Computed properties of Ba4La4SbAs3 (Amm2)

Ba4La4SbAs3 was built from BaLaSb (I4/mmm; itself a constructed crystal) by replacing 75% of the Sb by As in an ordered pattern.

Method
Structure relaxed by r2SCAN in our DFT code. Relaxed separately: the hybrid HSEsol (our DFT code) and PBEsol (our DFT code).

Computing times, on virtual CPUs of a shared AMD EPYC server
Method | k-points | One run
r2SCAN (our DFT code) | 5×5×5 | 3.2 min on 1 CPU
PBEsol (our DFT code) | 5×5×5 | 1.8 min on 1 CPU
r2SCAN+SOC (our DFT code) | 5×5×5 | 2.4 min on 4 CPUs
HSEsol (our DFT code) | 5×5×5 | 1.7 min on 8 CPUs
One run is the wall time to compute the 12-atom cell from scratch, at fixed geometry with those k-points, plus any analysis of its bands, orbitals and charges, which differs between methods.

HSEsol tends to make a metal's bands too wide and its moments too large, so a GGA is often nearer to measurement. HSEsol is HSE06's screened hybrid on PBEsol in place of PBE. The density of states is a broadened average over interpolated bands, and can be 20% or more from the value at the Fermi level itself.

Structure
The crystal is orthorhombic (Amm2). Its primitive cell in extended XYZ format, in Å:
12
Lattice="-4.8521 4.8521 0 -4.8575 -4.8575 0 2.4288 2.4288 8.8903" pbc="T T T"
As 0 0 6.709
As -4.855 -0.003 6.692
As -2.426 2.426 2.144
Sb -2.429 -2.429 2.29
Ba 0 0 3.222
Ba -4.855 -0.003 3.287
Ba -2.426 2.426 5.596
Ba -2.429 -2.429 5.815
La -2.383 4.793 8.842
La -2.469 0.059 8.842
La -0.059 2.469 8.842
La -4.793 2.383 8.842

Properties
Formation energy (eV/atom): r2SCAN gives −1.104, PBEsol gives −0.936
Volume per atom (Å³): r2SCAN gives 34.92, HSEsol gives 33.68, PBEsol gives 33.00
Bulk modulus (GPa): r2SCAN gives 37, PBEsol gives 37
Density of states within 0.4 eV of E_F (states/eV per atom): r2SCAN gives 0.90, HSEsol gives 0.71, PBEsol gives 0.99

It has no band gap in r2SCAN. It has none in HSEsol either. WC in the program GPAW has no result, as it didn't converge within the allowed steps.

Stability
At 0 K, PBEsol finds no imaginary vibration at the zone centre. Its r2SCAN energy of mixing from BaLaSb and BaLaAs in the I4/mmm structure is +7 meV/atom.